Relaxed structures from a DFT study of AlH(N(CH3)2)2 adsorbed on Al-terminated θ-CuAl2(001)

They can include metastable forms and reference structures, such as a clean host or a free molecule. Learned potentials proposed many of the starting structures, and made any amorphous part.

A slab (Al65C4Cu24H13N2), relaxed in rev-vdW-DF2 with the first 48 atoms held:
108
Lattice="12.0884 0 0 0 12.0884 0 0 0 25" pbc="T T F"
Al 3.979 0.957 6
Al 10.023 0.957 6
Al 0.957 2.065 6
Al 7.001 2.065 6
Al 5.088 3.979 6
Al 11.132 3.979 6
Al 2.065 5.088 6
Al 8.11 5.088 6
Al 3.979 7.001 6
Al 10.023 7.001 6
Al 0.957 8.11 6
Al 7.001 8.11 6
Al 5.088 10.023 6
Al 11.132 10.023 6
Al 2.065 11.132 6
Al 8.11 11.132 6
Cu 0 0 7.218
Cu 6.044 0 7.218
Cu 3.022 3.022 7.218
Cu 9.066 3.022 7.218
Cu 0 6.044 7.218
Cu 6.044 6.044 7.218
Cu 3.022 9.066 7.218
Cu 9.066 9.066 7.218
Al 2.065 0.957 8.435
Al 8.11 0.957 8.435
Al 5.088 2.065 8.435
Al 11.132 2.065 8.435
Al 0.957 3.979 8.435
Al 7.001 3.979 8.435
Al 3.979 5.088 8.435
Al 10.023 5.088 8.435
Al 2.065 7.001 8.435
Al 8.11 7.001 8.435
Al 5.088 8.11 8.435
Al 11.132 8.11 8.435
Al 0.957 10.023 8.435
Al 7.001 10.023 8.435
Al 3.979 11.132 8.435
Al 10.023 11.132 8.435
Cu 0 0 9.653
Cu 6.044 0 9.653
Cu 3.022 3.022 9.653
Cu 9.066 3.022 9.653
Cu 0 6.044 9.653
Cu 6.044 6.044 9.653
Cu 3.022 9.066 9.653
Cu 9.066 9.066 9.653
Al 3.951 0.912 10.781
Al 10.02 0.959 10.837
Al 0.93 2.113 10.789
Al 6.99 2.075 10.822
Al 5.095 3.974 10.812
Al 11.125 4.001 10.829
Al 2.096 5.125 10.757
Al 8.097 5.102 10.83
Al 9.992 6.999 10.818
Al 0.962 8.126 10.834
Al 6.984 8.119 10.777
Al 5.086 9.996 10.816
Al 11.151 10.02 10.767
Al 8.139 11.146 10.803
Al 3.984 7.039 10.894
Al 2.035 11.087 10.887
Cu 12.085 0.077 12.133
Cu 3.023 3.021 12.083
Cu 9.054 3.027 12.138
Cu 12.023 6.086 12.123
Cu 9.062 9.071 12.088
Cu 6.081 12.081 12.103
Cu 6.008 6.05 12.155
Cu 2.977 9.044 12.234
Al 2.137 0.953 13.007
Al 3.88 5.113 13.028
Al 11.22 8.285 12.991
Al 6.938 9.93 12.998
Al 8.204 0.871 13.086
Al 5.083 2.045 13.099
Al 11.211 2.22 13.083
Al 6.93 3.915 13.098
Al 1.008 4.056 13.118
Al 9.9 5.171 13.096
Al 8.058 7.055 13.146
Al 4.019 11.195 13.093
Al 1.955 6.877 13.177
Al 10.064 11.09 13.151
Al 5.159 8.042 13.385
Al 0.826 10.28 13.418
Al 2.836 8.919 14.656
H 1.919 7.458 14.863
N 4.494 8.252 15.381
N 1.483 10.077 15.419
H 5.314 10.208 15.611
H 2.733 11.792 15.617
H 3.829 6.248 15.658
H 0.098 8.489 15.768
C 5.299 9.24 16.135
C 1.901 11.302 16.139
H 5.485 6.576 16.245
C 4.465 6.991 16.158
H 6.343 8.896 16.243
C 0.447 9.412 16.248
H 1.061 12.017 16.203
H 11.668 10.082 16.382
H 4.872 9.39 17.143
H 4.074 7.166 17.176
H 0.854 9.164 17.245
H 2.22 11.053 17.168

A slab (Al65C4Cu24H13N2), relaxed in rev-vdW-DF2 with the first 48 atoms held:
108
Lattice="12.0884 0 0 0 12.0884 0 0 0 25" pbc="T T F"
Al 3.979 0.957 6
Al 10.023 0.957 6
Al 0.957 2.065 6
Al 7.001 2.065 6
Al 5.088 3.979 6
Al 11.132 3.979 6
Al 2.065 5.088 6
Al 8.11 5.088 6
Al 3.979 7.001 6
Al 10.023 7.001 6
Al 0.957 8.11 6
Al 7.001 8.11 6
Al 5.088 10.023 6
Al 11.132 10.023 6
Al 2.065 11.132 6
Al 8.11 11.132 6
Cu 0 0 7.218
Cu 6.044 0 7.218
Cu 3.022 3.022 7.218
Cu 9.066 3.022 7.218
Cu 0 6.044 7.218
Cu 6.044 6.044 7.218
Cu 3.022 9.066 7.218
Cu 9.066 9.066 7.218
Al 2.065 0.957 8.435
Al 8.11 0.957 8.435
Al 5.088 2.065 8.435
Al 11.132 2.065 8.435
Al 0.957 3.979 8.435
Al 7.001 3.979 8.435
Al 3.979 5.088 8.435
Al 10.023 5.088 8.435
Al 2.065 7.001 8.435
Al 8.11 7.001 8.435
Al 5.088 8.11 8.435
Al 11.132 8.11 8.435
Al 0.957 10.023 8.435
Al 7.001 10.023 8.435
Al 3.979 11.132 8.435
Al 10.023 11.132 8.435
Cu 0 0 9.653
Cu 6.044 0 9.653
Cu 3.022 3.022 9.653
Cu 9.066 3.022 9.653
Cu 0 6.044 9.653
Cu 6.044 6.044 9.653
Cu 3.022 9.066 9.653
Cu 9.066 9.066 9.653
Al 9.998 0.949 10.817
Al 3.986 0.952 10.833
Al 0.951 2.085 10.795
Al 7.009 2.082 10.814
Al 5.127 3.961 10.796
Al 11.131 3.983 10.8
Al 2.095 5.113 10.784
Al 3.991 6.993 10.814
Al 9.993 6.952 10.816
Al 0.957 8.121 10.812
Al 7.018 8.091 10.848
Al 5.122 9.999 10.807
Al 11.146 10.012 10.809
Al 8.122 11.136 10.81
Al 2.087 11.151 10.808
Al 8.098 5.061 10.895
Cu 3.057 3.004 12.104
Cu 0.008 6.047 12.12
Cu 6.076 6.021 12.139
Cu 3.045 9.069 12.111
Cu 9.084 9.053 12.116
Cu 0 12.077 12.114
Cu 6.045 12.077 12.115
Cu 9.066 3.072 12.212
Al 11.232 2.084 13.023
Al 5.214 2.153 13.045
Al 3.945 5.115 13.049
Al 11.22 8.192 13.031
Al 2.091 0.928 13.101
Al 8.119 0.927 13.096
Al 1.031 3.958 13.063
Al 8.274 6.911 13.079
Al 2.116 6.987 13.096
Al 5.142 8.147 13.091
Al 0.986 10.026 13.123
Al 7.005 9.997 13.116
Al 3.948 11.164 13.094
Al 9.983 11.167 13.098
Al 7.022 4.045 13.391
Al 10.421 4.799 13.41
N 7.193 4.422 15.375
N 10.395 4.938 15.407
Al 8.611 5.769 15.447
H 5.869 6.1 15.428
H 11.119 6.952 15.482
H 8.119 2.526 15.693
H 10.097 2.85 15.711
H 5.084 4.518 15.718
H 0.28 5.703 15.722
C 5.993 5.118 15.91
C 11.319 5.97 15.942
H 6.402 2.6 16.138
C 7.35 3.167 16.145
H 11.711 3.443 16.152
C 10.636 3.691 16.165
H 8.487 6.557 16.839
H 6.092 5.272 16.998
H 11.187 6.072 17.032
H 7.624 3.378 17.194
H 10.313 3.804 17.215

A slab (Al65C4Cu24H13N2), relaxed in rev-vdW-DF2 with the first 48 atoms held:
108
Lattice="12.0884 0 0 0 12.0884 0 0 0 25" pbc="T T F"
Al 3.979 0.957 6
Al 10.023 0.957 6
Al 0.957 2.065 6
Al 7.001 2.065 6
Al 5.088 3.979 6
Al 11.132 3.979 6
Al 2.065 5.088 6
Al 8.11 5.088 6
Al 3.979 7.001 6
Al 10.023 7.001 6
Al 0.957 8.11 6
Al 7.001 8.11 6
Al 5.088 10.023 6
Al 11.132 10.023 6
Al 2.065 11.132 6
Al 8.11 11.132 6
Cu 0 0 7.218
Cu 6.044 0 7.218
Cu 3.022 3.022 7.218
Cu 9.066 3.022 7.218
Cu 0 6.044 7.218
Cu 6.044 6.044 7.218
Cu 3.022 9.066 7.218
Cu 9.066 9.066 7.218
Al 2.065 0.957 8.435
Al 8.11 0.957 8.435
Al 5.088 2.065 8.435
Al 11.132 2.065 8.435
Al 0.957 3.979 8.435
Al 7.001 3.979 8.435
Al 3.979 5.088 8.435
Al 10.023 5.088 8.435
Al 2.065 7.001 8.435
Al 8.11 7.001 8.435
Al 5.088 8.11 8.435
Al 11.132 8.11 8.435
Al 0.957 10.023 8.435
Al 7.001 10.023 8.435
Al 3.979 11.132 8.435
Al 10.023 11.132 8.435
Cu 0 0 9.653
Cu 6.044 0 9.653
Cu 3.022 3.022 9.653
Cu 9.066 3.022 9.653
Cu 0 6.044 9.653
Cu 6.044 6.044 9.653
Cu 3.022 9.066 9.653
Cu 9.066 9.066 9.653
Al 3.976 0.937 10.767
Al 10.045 0.963 10.829
Al 0.954 2.096 10.819
Al 7.003 2.069 10.837
Al 5.102 3.95 10.803
Al 11.147 3.991 10.83
Al 2.074 5.104 10.777
Al 8.12 5.098 10.822
Al 3.951 7.002 10.816
Al 10.018 6.994 10.812
Al 6.957 8.138 10.781
Al 11.168 9.992 10.756
Al 2.082 11.126 10.834
Al 8.157 11.159 10.789
Al 0.994 8.104 10.895
Al 5.043 10.053 10.886
Cu 6.121 0.004 12.133
Cu 0.041 0.067 12.122
Cu 3.026 3.025 12.089
Cu 9.071 3.035 12.138
Cu 6.036 6.008 12.103
Cu 9.065 9.066 12.083
Cu 0.006 6.08 12.155
Cu 2.999 9.111 12.236
Al 2.243 0.864 12.989
Al 3.887 5.148 13
Al 11.155 8.207 13.028
Al 6.997 9.952 13.009
Al 8.263 0.879 13.083
Al 5.046 2.024 13.15
Al 11.216 2.19 13.095
Al 6.915 3.885 13.086
Al 1.011 4.031 13.146
Al 9.96 5.159 13.098
Al 8.089 7.006 13.098
Al 5.151 8.071 13.089
Al 10.099 11.082 13.117
Al 0.828 10.134 13.175
Al 2 6.928 13.383
Al 4.239 11.258 13.418
Al 2.865 9.257 14.656
H 1.407 10.172 14.866
N 2.206 7.594 15.379
N 4.03 10.603 15.421
H 4.167 6.785 15.61
H 5.737 9.343 15.623
H 0.199 8.247 15.654
H 2.45 12 15.762
C 3.199 6.794 16.133
C 5.25 10.177 16.144
H 2.86 5.749 16.24
H 0.536 6.594 16.241
C 0.945 7.616 16.155
H 5.97 11.012 16.212
C 3.368 11.643 16.246
H 4.044 0.417 16.383
H 3.346 7.221 17.143
H 1.116 8.008 17.173
H 4.995 9.858 17.172
H 3.112 11.239 17.242

A slab (Al65C4Cu24H13N2), relaxed in rev-vdW-DF2 with the first 48 atoms held:
108
Lattice="12.0884 0 0 0 12.0884 0 0 0 25" pbc="T T F"
Al 3.979 0.957 6
Al 10.023 0.957 6
Al 0.957 2.065 6
Al 7.001 2.065 6
Al 5.088 3.979 6
Al 11.132 3.979 6
Al 2.065 5.088 6
Al 8.11 5.088 6
Al 3.979 7.001 6
Al 10.023 7.001 6
Al 0.957 8.11 6
Al 7.001 8.11 6
Al 5.088 10.023 6
Al 11.132 10.023 6
Al 2.065 11.132 6
Al 8.11 11.132 6
Cu 0 0 7.218
Cu 6.044 0 7.218
Cu 3.022 3.022 7.218
Cu 9.066 3.022 7.218
Cu 0 6.044 7.218
Cu 6.044 6.044 7.218
Cu 3.022 9.066 7.218
Cu 9.066 9.066 7.218
Al 2.065 0.957 8.435
Al 8.11 0.957 8.435
Al 5.088 2.065 8.435
Al 11.132 2.065 8.435
Al 0.957 3.979 8.435
Al 7.001 3.979 8.435
Al 3.979 5.088 8.435
Al 10.023 5.088 8.435
Al 2.065 7.001 8.435
Al 8.11 7.001 8.435
Al 5.088 8.11 8.435
Al 11.132 8.11 8.435
Al 0.957 10.023 8.435
Al 7.001 10.023 8.435
Al 3.979 11.132 8.435
Al 10.023 11.132 8.435
Cu 0 0 9.653
Cu 6.044 0 9.653
Cu 3.022 3.022 9.653
Cu 9.066 3.022 9.653
Cu 0 6.044 9.653
Cu 6.044 6.044 9.653
Cu 3.022 9.066 9.653
Cu 9.066 9.066 9.653
Al 2.119 5.141 10.72
Al 9.998 0.931 10.767
Al 3.962 0.955 10.791
Al 6.995 2.075 10.813
Al 5.11 3.968 10.812
Al 8.137 5.097 10.79
Al 4.002 7.024 10.822
Al 10.021 6.984 10.792
Al 0.945 8.132 10.811
Al 11.142 10.017 10.813
Al 8.106 11.128 10.82
Al 2.075 11.159 10.79
Al 0.954 2.073 10.88
Al 11.139 3.976 10.88
Al 7.003 8.11 10.857
Al 5.088 10.025 10.857
Cu 0.045 -0.001 12.122
Cu 3.036 3.002 12.128
Cu 9.066 3.067 12.123
Cu 6.101 6.055 12.14
Cu 12.068 6.059 12.128
Cu 9.059 9.041 12.135
Cu 3.033 9.123 12.139
Cu 6.019 12.08 12.135
Al 11.059 1.992 13.017
Al 8.134 0.935 13.088
Al 5.115 2.08 13.112
Al 6.97 3.941 13.099
Al 1.209 4.232 13.08
Al 3.998 5.143 13.069
Al 8.365 6.771 13.063
Al 2.12 7.021 13.07
Al 5.11 8.132 13.144
Al 11.146 8.137 13.112
Al 0.919 9.991 13.099
Al 6.962 9.984 13.121
Al 10 11.157 13.087
Al 3.75 11.386 13.063
Al 1.87 1.175 13.494
Al 10.241 4.892 13.495
H 1.217 4.239 14.866
Al 0.011 3.033 15.048
N 1.362 1.661 15.482
N 10.728 4.384 15.484
H 11.963 0.146 15.626
H 9.211 2.898 15.625
H 3.008 2.983 15.742
H 12.051 6.028 15.745
C 0.8 0.453 16.137
C 9.52 3.822 16.139
H 8.684 4.542 16.097
H 1.52 11.704 16.091
H 3.329 1.294 16.231
C 2.571 2.097 16.223
C 11.165 5.592 16.226
H 10.363 6.35 16.236
H 0.571 0.656 17.198
H 9.725 3.589 17.199
H 2.32 2.345 17.269
H 11.415 5.339 17.272

A slab (Al65C4Cu24H13N2), relaxed in rev-vdW-DF2 with the first 48 atoms held:
108
Lattice="12.0884 0 0 0 12.0884 0 0 0 25" pbc="T T F"
Al 3.979 0.957 6
Al 10.023 0.957 6
Al 0.957 2.065 6
Al 7.001 2.065 6
Al 5.088 3.979 6
Al 11.132 3.979 6
Al 2.065 5.088 6
Al 8.11 5.088 6
Al 3.979 7.001 6
Al 10.023 7.001 6
Al 0.957 8.11 6
Al 7.001 8.11 6
Al 5.088 10.023 6
Al 11.132 10.023 6
Al 2.065 11.132 6
Al 8.11 11.132 6
Cu 0 0 7.218
Cu 6.044 0 7.218
Cu 3.022 3.022 7.218
Cu 9.066 3.022 7.218
Cu 0 6.044 7.218
Cu 6.044 6.044 7.218
Cu 3.022 9.066 7.218
Cu 9.066 9.066 7.218
Al 2.065 0.957 8.435
Al 8.11 0.957 8.435
Al 5.088 2.065 8.435
Al 11.132 2.065 8.435
Al 0.957 3.979 8.435
Al 7.001 3.979 8.435
Al 3.979 5.088 8.435
Al 10.023 5.088 8.435
Al 2.065 7.001 8.435
Al 8.11 7.001 8.435
Al 5.088 8.11 8.435
Al 11.132 8.11 8.435
Al 0.957 10.023 8.435
Al 7.001 10.023 8.435
Al 3.979 11.132 8.435
Al 10.023 11.132 8.435
Cu 0 0 9.653
Cu 6.044 0 9.653
Cu 3.022 3.022 9.653
Cu 9.066 3.022 9.653
Cu 0 6.044 9.653
Cu 6.044 6.044 9.653
Cu 3.022 9.066 9.653
Cu 9.066 9.066 9.653
Al 3.951 0.93 10.798
Al 10.02 0.933 10.799
Al 0.94 2.074 10.8
Al 11.148 3.972 10.801
Al 2.067 5.112 10.799
Al 8.137 5.116 10.798
Al 3.954 6.999 10.799
Al 10.056 7.035 10.834
Al 6.993 8.126 10.801
Al 5.094 10.007 10.801
Al 2.031 11.098 10.833
Al 8.134 11.135 10.799
Al 6.999 2.067 10.85
Al 5.088 3.979 10.852
Al 0.945 8.121 10.925
Al 11.142 10.012 10.924
Cu 6.061 0.005 12.123
Cu 3.026 3.04 12.124
Cu 9.061 3.006 12.123
Cu 6.026 6.04 12.124
Cu 0.024 6.062 12.135
Cu 3.004 9.043 12.135
Cu 9.082 9.092 12.133
Cu 12.063 12.073 12.133
Al 8.303 0.763 13.047
Al 3.782 5.285 13.048
Al 2.095 0.965 13.082
Al 5.118 2.096 13.105
Al 11.155 2.092 13.097
Al 6.97 3.949 13.105
Al 0.933 3.955 13.099
Al 9.99 5.083 13.082
Al 8.101 6.971 13.083
Al 5.112 8.133 13.099
Al 6.975 10 13.097
Al 3.984 11.164 13.081
Al 10.826 7.808 13.394
Al 1.26 10.329 13.394
Al 1.902 7.165 13.468
Al 10.182 10.973 13.463
N 1.511 7.555 15.334
Al 12.083 9.073 15.34
N 10.565 10.59 15.332
H 11.973 0.079 15.56
H 0.102 5.979 15.562
H 3.088 8.963 15.563
H 8.988 9.181 15.557
H 10.321 0.476 16.135
H 1.751 5.583 16.144
C 0.991 6.384 16.07
H 3.482 7.313 16.144
C 2.682 8.074 16.07
C 9.392 10.071 16.065
H 8.591 10.832 16.135
C 11.082 11.763 16.066
H 12.081 9.073 16.957
H 0.699 6.682 17.092
H 2.384 8.366 17.093
H 9.686 9.781 17.089
H 11.371 11.469 17.091
